Relaxed structures: Pnma Cr3C(010) on Im-3m W(110)

3 cells of Cr3C(010) on 10 of W(110), with [101] along [3-31]; the film is strained by +2.0% and −0.5% in the plane and −0.8% along its normal. The learned potential PET-MAD placed the film on the substrate, for up to three pairs of terminations. DFT then relaxed up to 6 Å on each side of the interface, with the rest of the substrate held and the rest of the film rigid, and the same atoms of each slab alone.

The interface (24 C, 72 Cr and 60 W atoms), relaxed in r2SCAN+rVV10:
156
Lattice="-4.5594 5.1584 0 -9.1188 -5.1584 0 0 0 38.4" pbc="T T F"
W -8.206 -3.866 6.944
W -11.854 -1.287 6.944
W -9.118 -1.287 6.944
W -6.382 -1.287 6.944
W -3.647 -1.287 6.944
W -10.03 1.292 6.944
W -7.294 1.292 6.944
W -4.559 1.292 6.944
W -1.823 1.292 6.944
W -5.47 3.871 6.944
W -9.118 -5.157 9.095
W -10.03 -2.578 9.095
W -7.294 -2.578 9.095
W -4.558 -2.578 9.095
W -10.941 0.001 9.095
W -8.206 0.001 9.095
W -5.47 0.001 9.095
W -2.734 0.001 9.095
W -6.382 2.58 9.095
W -3.646 2.58 9.095
W -8.207 -3.869 11.323
W -11.854 -1.29 11.323
W -9.119 -1.29 11.323
W -6.383 -1.29 11.323
W -3.647 -1.29 11.323
W -10.031 1.29 11.323
W -7.295 1.29 11.323
W -4.559 1.29 11.323
W -1.824 1.29 11.323
W -5.471 3.869 11.323
W -10.03 -2.582 13.556
W -7.293 -2.576 13.555
W -4.56 -2.579 13.562
W -10.942 0 13.556
W -8.207 0.001 13.557
W -5.471 0 13.564
W -2.736 -0.005 13.555
W -6.386 2.578 13.561
W -3.648 2.578 13.552
W -4.562 5.155 13.551
W -8.208 -3.864 15.77
W -11.844 -1.29 15.78
W -9.129 -1.296 15.787
W -6.384 -1.28 15.791
W -3.649 -1.293 15.81
W -10.034 1.281 15.792
W -7.295 1.298 15.803
W -4.562 1.274 15.789
W -1.827 1.29 15.785
W -5.476 3.856 15.78
W -9.096 -5.11 17.936
W -3.621 2.593 17.948
W -7.271 -2.554 17.975
W -4.628 -2.592 18.015
W -2.702 -0.052 18.029
W -8.226 0 17.976
W -10.027 -2.621 18.095
W -10.956 -0.045 18.084
W -5.502 0.062 18.104
W -6.385 2.597 18.117
Cr -7.888 -3.791 19.996
Cr -8.932 -1.212 19.986
Cr -4.065 -1.192 20.021
Cr -7.571 1.34 19.988
Cr -3.194 1.374 20.024
Cr -4.363 3.92 20.008
Cr -10.067 1.052 20.312
Cr -6.522 -1.489 20.366
Cr -11.161 -1.632 20.515
Cr -0.972 0.944 20.572
Cr -5.454 0.995 20.656
Cr -6.512 3.538 20.689
C -6.79 -3.153 21.741
C -9.852 -0.593 21.817
Cr -8.714 -2.411 21.897
C -5.183 -0.644 21.853
Cr -7.936 0.141 21.889
Cr -12.388 0.155 21.899
C -6.882 1.92 21.948
C -2.248 1.955 21.898
Cr -8.758 2.703 21.907
C -5.156 4.528 21.94
Cr -3.295 0.143 21.987
Cr -4.142 2.723 21.958
Cr -6.454 -1.638 23.035
Cr -10.191 0.953 23.049
Cr -10.997 -1.639 23.112
Cr -5.609 0.906 23.13
Cr -1.027 0.94 23.128
Cr -6.433 3.5 23.152
Cr -7.883 -3.464 23.899
Cr -8.735 -0.892 23.893
Cr -4.18 -0.912 23.899
Cr -7.883 1.67 23.896
Cr -3.318 1.683 23.916
Cr -4.165 4.265 23.911
C -9.149 -4.475 25.134
Cr -10.161 -2.698 25.135
Cr -5.602 -2.698 25.135
C -7.467 -1.898 25.138
Cr -11.014 -0.118 25.138
Cr -6.454 -0.118 25.138
Cr -1.895 -0.118 25.138
C -9.149 0.684 25.134
C -4.59 0.684 25.134
Cr -5.602 2.461 25.135
C -7.467 3.261 25.138
C -2.908 3.261 25.138
Cr -7.858 -3.478 26.395
Cr -8.758 -0.899 26.396
Cr -4.199 -0.899 26.396
Cr -7.858 1.68 26.395
Cr -3.299 1.68 26.395
Cr -4.199 4.259 26.396
Cr -11.038 -1.661 27.129
Cr -6.478 -1.661 27.129
Cr -10.135 0.922 27.132
Cr -5.575 0.922 27.132
Cr -1.016 0.922 27.132
Cr -6.478 3.497 27.129
C -6.891 -3.249 28.375
Cr -8.714 -2.414 28.428
C -9.723 -0.671 28.379
C -5.163 -0.671 28.379
Cr -12.46 0.167 28.43
Cr -7.901 0.167 28.43
Cr -3.341 0.167 28.43
C -6.891 1.909 28.375
C -2.331 1.909 28.375
Cr -8.714 2.745 28.428
Cr -4.155 2.745 28.428
C -5.163 4.487 28.379
Cr -10.993 -1.669 29.6
Cr -6.434 -1.669 29.6
Cr -10.181 0.914 29.599
Cr -5.621 0.914 29.599
Cr -1.062 0.914 29.599
Cr -6.434 3.49 29.6
Cr -7.875 -3.505 30.501
Cr -8.746 -0.925 30.497
Cr -4.186 -0.925 30.497
Cr -7.875 1.653 30.501
Cr -3.315 1.653 30.501
Cr -4.186 4.234 30.497
C -9.27 -4.445 31.461
Cr -10.13 -2.653 31.482
Cr -5.571 -2.653 31.482
C -11.911 -1.866 31.46
C -7.352 -1.866 31.46
Cr -11.051 -0.074 31.478
Cr -6.491 -0.074 31.478
Cr -1.932 -0.074 31.478
C -9.27 0.713 31.461
C -4.711 0.713 31.461
Cr -5.571 2.505 31.482
C -7.352 3.292 31.46

The strained slab of Pnma Cr3C(010) alone (24 C and 72 Cr atoms), relaxed in r2SCAN+rVV10:
96
Lattice="-4.5594 5.1584 0 -9.1188 -5.1584 0 0 0 25.6" pbc="T T F"
Cr -7.589 1.562 7.017
Cr -4.485 4.203 7.003
Cr -7.668 -3.608 7.075
Cr -4.413 -1.116 7.064
Cr -9 -1.029 7.063
Cr -3.24 1.757 7.098
Cr -6.513 -1.661 7.736
Cr -10.106 0.935 7.741
Cr -5.534 0.873 7.718
Cr -1.015 0.93 7.684
Cr -6.524 3.465 7.69
Cr -11.081 -1.574 7.761
Cr -8.73 -2.436 8.884
Cr -12.493 0.149 8.887
Cr -7.891 0.146 8.88
Cr -3.327 0.145 8.871
Cr -8.708 2.707 8.892
Cr -4.171 2.741 8.894
C -6.878 -3.265 9.012
C -9.733 -0.67 9.03
C -5.171 -0.699 9.013
C -6.842 1.891 8.996
C -2.3 1.923 8.999
C -5.238 4.494 8.976
Cr -11.023 -1.677 10.201
Cr -6.459 -1.688 10.19
Cr -10.169 0.898 10.203
Cr -5.595 0.885 10.192
Cr -1.064 0.898 10.186
Cr -6.46 3.479 10.193
Cr -3.34 1.667 10.949
Cr -7.906 -3.486 10.957
Cr -8.714 -0.908 10.957
Cr -4.151 -0.91 10.95
Cr -7.891 1.663 10.96
Cr -4.162 4.258 10.955
C -9.151 -4.496 12.208
Cr -10.164 -2.719 12.21
Cr -5.604 -2.719 12.21
C -7.469 -1.919 12.213
Cr -11.016 -0.139 12.213
Cr -6.457 -0.139 12.213
Cr -1.897 -0.139 12.213
C -9.151 0.663 12.208
C -4.592 0.663 12.208
Cr -5.604 2.44 12.21
C -7.469 3.24 12.213
C -2.91 3.24 12.213
Cr -7.861 -3.499 13.47
Cr -8.761 -0.92 13.471
Cr -4.201 -0.92 13.471
Cr -7.861 1.659 13.47
Cr -3.301 1.659 13.47
Cr -4.201 4.238 13.471
Cr -11.04 -1.682 14.204
Cr -6.481 -1.682 14.204
Cr -10.137 0.901 14.207
Cr -5.578 0.901 14.207
Cr -1.018 0.901 14.207
Cr -6.481 3.476 14.204
C -6.893 -3.27 15.45
Cr -8.717 -2.435 15.503
C -9.725 -0.692 15.454
C -5.165 -0.692 15.454
Cr -12.462 0.146 15.505
Cr -7.903 0.146 15.505
Cr -3.343 0.146 15.505
C -6.893 1.888 15.45
C -2.334 1.888 15.45
Cr -8.717 2.724 15.503
Cr -4.157 2.724 15.503
C -5.165 4.466 15.454
Cr -10.995 -1.69 16.675
Cr -6.436 -1.69 16.675
Cr -10.183 0.893 16.673
Cr -5.624 0.893 16.673
Cr -1.064 0.893 16.673
Cr -6.436 3.469 16.675
Cr -7.877 -3.526 17.576
Cr -8.748 -0.946 17.572
Cr -4.189 -0.946 17.572
Cr -7.877 1.632 17.576
Cr -3.317 1.632 17.576
Cr -4.189 4.213 17.572
C -9.273 -4.466 18.536
C -11.913 -1.887 18.535
C -7.354 -1.887 18.535
C -9.273 0.692 18.536
C -4.713 0.692 18.536
C -7.354 3.271 18.535
Cr -10.132 -2.674 18.557
Cr -5.573 -2.674 18.557
Cr -11.053 -0.095 18.553
Cr -6.494 -0.095 18.553
Cr -1.934 -0.095 18.553
Cr -5.573 2.484 18.557

The interface (24 C, 72 Cr and 60 W atoms), relaxed in r2SCAN+rVV10:
156
Lattice="-4.5594 5.1584 0 -9.1188 -5.1584 0 0 0 38.4" pbc="T T F"
W -8.206 -3.866 6.799
W -11.854 -1.287 6.799
W -9.118 -1.287 6.799
W -6.382 -1.287 6.799
W -3.647 -1.287 6.799
W -10.03 1.292 6.799
W -7.294 1.292 6.799
W -4.559 1.292 6.799
W -1.823 1.292 6.799
W -5.47 3.871 6.799
W -9.118 -5.157 8.95
W -10.03 -2.578 8.95
W -7.294 -2.578 8.95
W -4.558 -2.578 8.95
W -10.941 0.001 8.95
W -8.206 0.001 8.95
W -5.47 0.001 8.95
W -2.734 0.001 8.95
W -6.382 2.58 8.95
W -3.646 2.58 8.95
W -8.207 -3.869 11.178
W -11.854 -1.29 11.178
W -9.119 -1.29 11.178
W -6.383 -1.29 11.178
W -3.647 -1.29 11.178
W -10.031 1.29 11.178
W -7.295 1.29 11.178
W -4.559 1.29 11.178
W -1.824 1.29 11.178
W -5.471 3.869 11.178
W -10.033 -2.58 13.405
W -7.297 -2.576 13.405
W -4.557 -2.576 13.417
W -10.943 0 13.402
W -8.206 0.002 13.411
W -5.47 0.008 13.413
W -2.738 -0.004 13.417
W -0.003 0 13.413
W -6.385 2.584 13.412
W -3.65 2.578 13.423
W -8.206 -3.874 15.624
W -11.863 -1.303 15.64
W -9.118 -1.283 15.626
W -6.381 -1.279 15.633
W -10.023 1.312 15.629
W -3.659 -1.29 15.66
W -7.301 1.282 15.652
W -4.566 1.303 15.654
W -1.827 1.28 15.651
W -5.466 3.878 15.663
W -10.92 0.042 17.747
W -10.009 -2.603 17.807
W -7.288 -2.516 17.808
W -2.79 0.007 17.846
W -6.411 2.593 17.809
W -8.236 -0.033 17.943
W -5.455 0.009 17.87
W -13.647 0.007 17.991
W -9.123 2.519 17.995
W -3.663 2.629 17.986
Cr -6.257 -1.257 19.821
Cr -10.692 -1.217 19.828
Cr -2.012 1.364 19.765
Cr -5.782 3.848 19.819
Cr -6.904 -3.822 19.877
Cr -6.966 1.345 19.877
Cr -4.322 0.805 20.343
Cr -8.57 -1.844 20.488
Cr -3.855 -1.83 20.5
Cr -9.142 0.699 20.7
Cr -3.783 3.232 20.815
Cr -9.086 -4.48 20.858
C -5.564 -2.741 21.019
C -2.708 -0.212 20.965
C -7.407 -0.252 21.088
C -11.892 -0.216 21.103
C -5.588 2.26 21.078
C -10.166 -2.762 21.162
Cr -6.888 -3.724 22.224
Cr -5.959 -1.121 22.189
Cr -7 1.42 22.231
Cr -2.348 1.369 22.223
Cr -6.039 3.925 22.195
Cr -10.583 -1.151 22.28
Cr -3.776 -0.424 22.846
Cr -9.12 -3.004 22.922
Cr -8.337 -0.459 22.897
Cr -12.89 -0.431 22.926
Cr -4.595 2.118 22.89
Cr -9.145 2.171 22.872
C -7.896 -4.019 24.202
Cr -11.448 -2.248 24.188
Cr -6.859 -2.231 24.166
C -9.573 -1.445 24.213
C -4.983 -1.436 24.183
Cr -6.048 0.337 24.175
Cr -1.475 0.335 24.173
Cr -10.573 0.358 24.186
C -7.942 1.124 24.19
C -3.359 1.124 24.187
Cr -6.909 2.921 24.181
C -5.012 3.696 24.173
Cr -9.19 -3.023 25.437
Cr -12.849 -0.444 25.436
Cr -8.29 -0.444 25.436
Cr -3.731 -0.444 25.436
Cr -9.19 2.136 25.437
Cr -4.631 2.136 25.437
Cr -6.91 -3.785 26.17
Cr -10.566 -1.201 26.173
Cr -6.007 -1.201 26.173
Cr -6.91 1.374 26.17
Cr -2.35 1.374 26.17
Cr -6.007 3.957 26.173
Cr -9.165 -4.534 27.419
C -10.182 -2.778 27.442
C -5.623 -2.778 27.442
Cr -8.313 -1.955 27.417
Cr -3.753 -1.955 27.417
C -11.852 -0.199 27.44
C -7.293 -0.199 27.44
C -2.733 -0.199 27.44
Cr -9.165 0.624 27.419
Cr -4.606 0.624 27.419
C -5.623 2.38 27.442
Cr -3.753 3.204 27.417
Cr -6.905 -3.78 28.687
Cr -10.571 -1.201 28.687
Cr -6.012 -1.201 28.687
Cr -6.905 1.379 28.687
Cr -2.346 1.379 28.687
Cr -6.012 3.957 28.687
Cr -9.179 -3.067 29.463
Cr -12.86 -0.487 29.46
Cr -8.301 -0.487 29.46
Cr -3.742 -0.487 29.46
Cr -9.179 2.091 29.463
Cr -4.619 2.091 29.463
C -7.806 -4.021 30.665
C -9.669 -1.441 30.665
C -5.11 -1.441 30.665
C -7.806 1.137 30.665
C -3.247 1.137 30.665
C -5.11 3.717 30.665
Cr -11.438 -2.272 30.75
Cr -6.879 -2.272 30.75
Cr -10.599 0.305 30.751
Cr -6.039 0.305 30.751
Cr -1.48 0.305 30.751
Cr -6.879 2.886 30.75
Cr -9.242 -3.149 31.637
Cr -12.794 -0.57 31.638
Cr -8.235 -0.57 31.638
Cr -3.676 -0.57 31.638
Cr -9.242 2.009 31.637
Cr -4.683 2.009 31.637

The strained slab of Pnma Cr3C(010) alone (24 C and 72 Cr atoms), relaxed in r2SCAN+rVV10:
96
Lattice="-4.5594 5.1584 0 -9.1188 -5.1584 0 0 0 25.6" pbc="T T F"
Cr -6.856 -3.755 6.889
Cr -10.623 -1.167 6.891
Cr -6.063 -1.167 6.891
Cr -6.856 1.403 6.889
Cr -2.297 1.403 6.889
Cr -6.063 3.992 6.891
Cr -9.169 -4.546 7.829
Cr -8.32 -1.965 7.83
Cr -3.761 -1.964 7.83
Cr -9.169 0.612 7.829
Cr -4.609 0.612 7.829
Cr -3.761 3.194 7.83
C -10.09 -2.795 7.941
C -5.531 -2.796 7.941
C -11.957 -0.216 7.943
C -7.398 -0.216 7.943
C -2.839 -0.216 7.943
C -5.531 2.363 7.941
Cr -6.89 -3.765 9.157
Cr -10.597 -1.187 9.157
Cr -6.037 -1.187 9.157
Cr -6.89 1.393 9.157
Cr -2.331 1.393 9.157
Cr -6.037 3.972 9.157
Cr -9.181 -3.016 9.902
Cr -12.865 -0.437 9.904
Cr -8.305 -0.437 9.904
Cr -3.746 -0.437 9.904
Cr -9.181 2.143 9.902
Cr -4.622 2.143 9.902
C -7.92 -4.025 11.169
Cr -11.451 -2.254 11.181
Cr -6.892 -2.254 11.181
C -9.57 -1.447 11.168
C -5.011 -1.447 11.168
Cr -10.598 0.324 11.18
Cr -6.039 0.324 11.18
Cr -1.479 0.324 11.18
C -7.92 1.133 11.169
C -3.361 1.133 11.169
Cr -6.892 2.904 11.181
C -5.011 3.712 11.168
Cr -9.195 -3.024 12.433
Cr -12.854 -0.445 12.432
Cr -8.295 -0.445 12.432
Cr -3.736 -0.445 12.432
Cr -9.195 2.134 12.433
Cr -4.636 2.134 12.433
Cr -6.915 -3.786 13.166
Cr -10.571 -1.203 13.169
Cr -6.012 -1.203 13.169
Cr -6.915 1.372 13.166
Cr -2.355 1.372 13.166
Cr -6.012 3.955 13.169
Cr -9.17 -4.535 14.415
C -10.187 -2.78 14.438
C -5.628 -2.78 14.438
Cr -8.318 -1.956 14.413
Cr -3.758 -1.956 14.413
C -11.857 -0.2 14.436
C -7.298 -0.2 14.436
C -2.738 -0.2 14.436
Cr -9.17 0.623 14.415
Cr -4.611 0.623 14.415
C -5.628 2.379 14.438
Cr -3.758 3.202 14.413
Cr -6.91 -3.781 15.683
Cr -10.576 -1.203 15.683
Cr -6.017 -1.203 15.683
Cr -6.91 1.377 15.683
Cr -2.351 1.377 15.683
Cr -6.017 3.956 15.683
Cr -9.184 -3.068 16.459
Cr -12.865 -0.488 16.456
Cr -8.306 -0.488 16.456
Cr -3.747 -0.488 16.456
Cr -9.184 2.09 16.459
Cr -4.624 2.09 16.459
C -7.811 -4.023 17.661
Cr -11.444 -2.273 17.746
Cr -6.884 -2.273 17.746
C -9.674 -1.442 17.661
C -5.115 -1.442 17.661
Cr -10.604 0.304 17.747
Cr -6.044 0.304 17.747
Cr -1.485 0.304 17.747
C -7.811 1.136 17.661
C -3.252 1.136 17.661
Cr -6.884 2.885 17.746
C -5.115 3.716 17.661
Cr -9.247 -3.151 18.633
Cr -12.8 -0.571 18.634
Cr -8.24 -0.571 18.634
Cr -3.681 -0.571 18.634
Cr -9.247 2.008 18.633
Cr -4.688 2.008 18.633

The interface (24 C, 72 Cr and 60 W atoms), relaxed in r2SCAN+rVV10:
156
Lattice="-4.5594 5.1584 0 -9.1188 -5.1584 0 0 0 38.4" pbc="T T F"
W -8.206 -3.866 6.907
W -11.854 -1.287 6.907
W -9.118 -1.287 6.907
W -6.382 -1.287 6.907
W -3.647 -1.287 6.907
W -10.03 1.292 6.907
W -7.294 1.292 6.907
W -4.559 1.292 6.907
W -1.823 1.292 6.907
W -5.47 3.871 6.907
W -9.118 -5.157 9.058
W -10.03 -2.578 9.058
W -7.294 -2.578 9.058
W -4.558 -2.578 9.058
W -10.941 0.001 9.058
W -8.206 0.001 9.058
W -5.47 0.001 9.058
W -2.734 0.001 9.058
W -6.382 2.58 9.058
W -3.646 2.58 9.058
W -8.207 -3.869 11.286
W -11.854 -1.29 11.286
W -9.119 -1.29 11.286
W -6.383 -1.29 11.286
W -3.647 -1.29 11.286
W -10.031 1.29 11.286
W -7.295 1.29 11.286
W -4.559 1.29 11.286
W -1.824 1.29 11.286
W -5.471 3.869 11.286
W -9.115 -5.153 13.527
W -10.031 -2.583 13.527
W -7.298 -2.586 13.528
W -4.561 -2.577 13.511
W -10.946 -0.007 13.523
W -8.213 -0.008 13.519
W -5.471 -0.002 13.509
W -2.728 0 13.519
W -6.379 2.575 13.509
W -3.642 2.581 13.529
W -3.649 -1.28 15.724
W -7.301 1.273 15.707
W -4.535 1.291 15.745
W -5.456 3.884 15.744
W -8.203 -3.863 15.771
W -11.862 -1.318 15.778
W -9.118 -1.291 15.76
W -6.393 -1.299 15.756
W -10.044 1.279 15.751
W -1.836 1.28 15.795
W -6.372 2.595 17.819
W -10.015 -2.59 17.939
W -10.988 -0.018 17.937
W -5.478 0.071 17.884
W -9.078 2.566 17.894
W -13.649 -0.008 18.009
W -7.285 -2.508 18.123
W -2.776 -0.095 18.13
W -8.223 0.037 18.069
W -3.669 2.514 18.274
C -7.5 3.202 19.612
C -4.279 0.633 19.832
C -11.328 -2.111 19.89
Cr -5.03 -1.286 19.932
Cr -10.292 1.256 19.909
Cr -9.492 -1.281 20.02
Cr -1.563 1.235 19.954
Cr -6.26 1.343 20.035
Cr -5.5 3.81 19.99
C -9.017 -4.78 20.133
C -6.742 -2.236 20.193
C -8.487 0.513 20.166
Cr -11.993 -0.496 20.64
Cr -8.261 -3.15 21.002
Cr -2.949 -0.43 20.993
Cr -3.749 2.164 21.006
Cr -7.302 -0.612 21.182
Cr -8.223 2.158 21.239
Cr -10.522 -2.313 21.929
Cr -5.097 0.267 21.919
Cr -5.921 -2.435 22.023
Cr -9.63 0.188 21.976
Cr -0.531 0.157 22.001
Cr -5.925 2.864 22.048
C -9.217 -3.368 23.139
Cr -8.186 -1.617 23.141
Cr -11.922 0.941 23.056
Cr -2.787 1.003 23.106
Cr -3.584 3.609 23.083
Cr -3.602 -1.567 23.201
C -6.298 -0.801 23.19
Cr -7.337 0.968 23.188
C -9.169 1.788 23.229
C -4.587 1.83 23.171
C -10.858 -0.79 23.259
C -1.784 -0.758 23.283
Cr -5.034 0.235 24.429
Cr -10.464 -2.373 24.451
Cr -5.9 -2.366 24.462
Cr -9.6 0.222 24.461
Cr -0.476 0.247 24.466
Cr -5.858 2.802 24.468
Cr -8.188 -3.109 25.188
Cr -11.844 -0.525 25.191
Cr -7.285 -0.525 25.191
Cr -2.725 -0.525 25.191
Cr -8.188 2.05 25.188
Cr -3.628 2.05 25.188
C -8.577 -4.687 26.447
Cr -9.592 -1.308 26.447
Cr -5.033 -1.308 26.447
C -8.577 0.471 26.447
C -4.018 0.471 26.447
Cr -5.033 3.851 26.447
C -11.459 -2.108 26.451
C -6.899 -2.108 26.451
Cr -10.442 1.272 26.451
Cr -5.883 1.272 26.451
Cr -1.323 1.272 26.451
C -6.899 3.05 26.451
Cr -8.182 -3.103 27.674
Cr -11.851 -0.524 27.672
Cr -7.292 -0.524 27.672
Cr -2.732 -0.524 27.672
Cr -8.182 2.055 27.674
Cr -3.622 2.055 27.674
Cr -10.458 -2.37 28.454
Cr -5.899 -2.37 28.454
Cr -9.574 0.208 28.452
Cr -5.014 0.208 28.452
Cr -0.455 0.208 28.452
Cr -5.899 2.788 28.454
C -9.209 -3.382 29.673
Cr -8.166 -1.607 29.728
Cr -3.606 -1.607 29.728
C -10.818 -0.804 29.677
C -6.259 -0.804 29.677
C -1.699 -0.804 29.677
Cr -11.864 0.971 29.725
Cr -7.305 0.971 29.725
Cr -2.745 0.971 29.725
C -9.209 1.777 29.673
C -4.65 1.777 29.673
Cr -3.606 3.551 29.728
Cr -9.485 0.177 30.95
Cr -4.925 0.177 30.95
Cr -0.366 0.177 30.95
Cr -10.546 -2.416 30.95
Cr -5.987 -2.416 30.95
Cr -5.987 2.743 30.95
Cr -8.294 -2.74 31.535
Cr -11.739 -0.161 31.532
Cr -7.18 -0.161 31.532
Cr -2.62 -0.161 31.532
Cr -8.294 2.418 31.535
Cr -3.735 2.418 31.535

The strained slab of Pnma Cr3C(010) alone (24 C and 72 Cr atoms), relaxed in r2SCAN+rVV10:
96
Lattice="-4.5594 5.1584 0 -9.1188 -5.1584 0 0 0 25.6" pbc="T T F"
Cr -9.587 -1.333 7.045
Cr -5.027 -1.333 7.045
Cr -10.49 1.246 7.046
Cr -5.93 1.246 7.046
Cr -1.371 1.246 7.046
Cr -5.027 3.825 7.045
C -8.715 -4.717 7.074
C -11.362 -2.138 7.073
C -6.803 -2.138 7.073
C -8.715 0.441 7.074
C -4.155 0.441 7.074
C -6.803 3.02 7.073
Cr -8.162 -3.119 8.057
Cr -11.916 -0.542 8.057
Cr -7.357 -0.542 8.057
Cr -2.798 -0.542 8.057
Cr -8.162 2.039 8.057
Cr -3.603 2.039 8.057
Cr -10.419 -2.358 8.942
Cr -5.86 -2.358 8.942
Cr -9.656 0.22 8.943
Cr -5.097 0.22 8.943
Cr -0.537 0.221 8.943
Cr -5.86 2.8 8.942
Cr -7.344 -4.153 10.131
Cr -8.171 -1.573 10.132
Cr -3.611 -1.573 10.132
Cr -7.344 1.005 10.131
Cr -2.784 1.005 10.131
Cr -3.612 3.585 10.132
C -9.181 -3.36 10.19
C -10.892 -0.781 10.192
C -6.333 -0.781 10.192
C -1.774 -0.781 10.192
C -9.181 1.798 10.19
C -4.622 1.798 10.19
Cr -10.449 -2.354 11.443
Cr -5.889 -2.354 11.443
Cr -9.624 0.226 11.441
Cr -5.065 0.226 11.441
Cr -0.505 0.226 11.441
Cr -5.889 2.804 11.443
Cr -8.206 -3.114 12.169
Cr -11.862 -0.531 12.172
Cr -7.303 -0.531 12.172
Cr -2.743 -0.531 12.172
Cr -8.206 2.044 12.169
Cr -3.646 2.044 12.169
C -8.595 -4.693 13.428
C -11.476 -2.114 13.432
C -6.917 -2.114 13.432
Cr -9.61 -1.313 13.428
Cr -5.051 -1.313 13.428
C -8.595 0.465 13.428
C -4.035 0.465 13.428
Cr -10.46 1.266 13.432
Cr -5.901 1.266 13.432
Cr -1.341 1.266 13.432
C -6.917 3.044 13.432
Cr -5.051 3.845 13.428
Cr -8.199 -3.109 14.654
Cr -11.869 -0.53 14.653
Cr -7.31 -0.53 14.653
Cr -2.75 -0.53 14.653
Cr -8.2 2.049 14.654
Cr -3.64 2.049 14.654
Cr -10.476 -2.376 15.435
Cr -5.917 -2.376 15.435
Cr -9.592 0.202 15.433
Cr -5.032 0.202 15.433
Cr -0.473 0.202 15.433
Cr -5.917 2.783 15.435
C -9.227 -3.387 16.654
Cr -8.184 -1.613 16.709
Cr -3.624 -1.613 16.709
C -10.836 -0.81 16.658
C -6.276 -0.81 16.658
C -1.717 -0.81 16.658
Cr -11.882 0.965 16.706
Cr -7.323 0.965 16.706
Cr -2.763 0.965 16.706
C -9.227 1.771 16.654
C -4.668 1.771 16.654
Cr -3.624 3.546 16.709
Cr -10.564 -2.421 17.931
Cr -6.005 -2.421 17.931
Cr -9.503 0.171 17.93
Cr -4.943 0.171 17.93
Cr -0.384 0.171 17.93
Cr -6.005 2.737 17.931
Cr -8.312 -2.746 18.516
Cr -11.757 -0.167 18.513
Cr -7.197 -0.167 18.513
Cr -2.638 -0.167 18.513
Cr -8.312 2.413 18.516
Cr -3.753 2.413 18.516
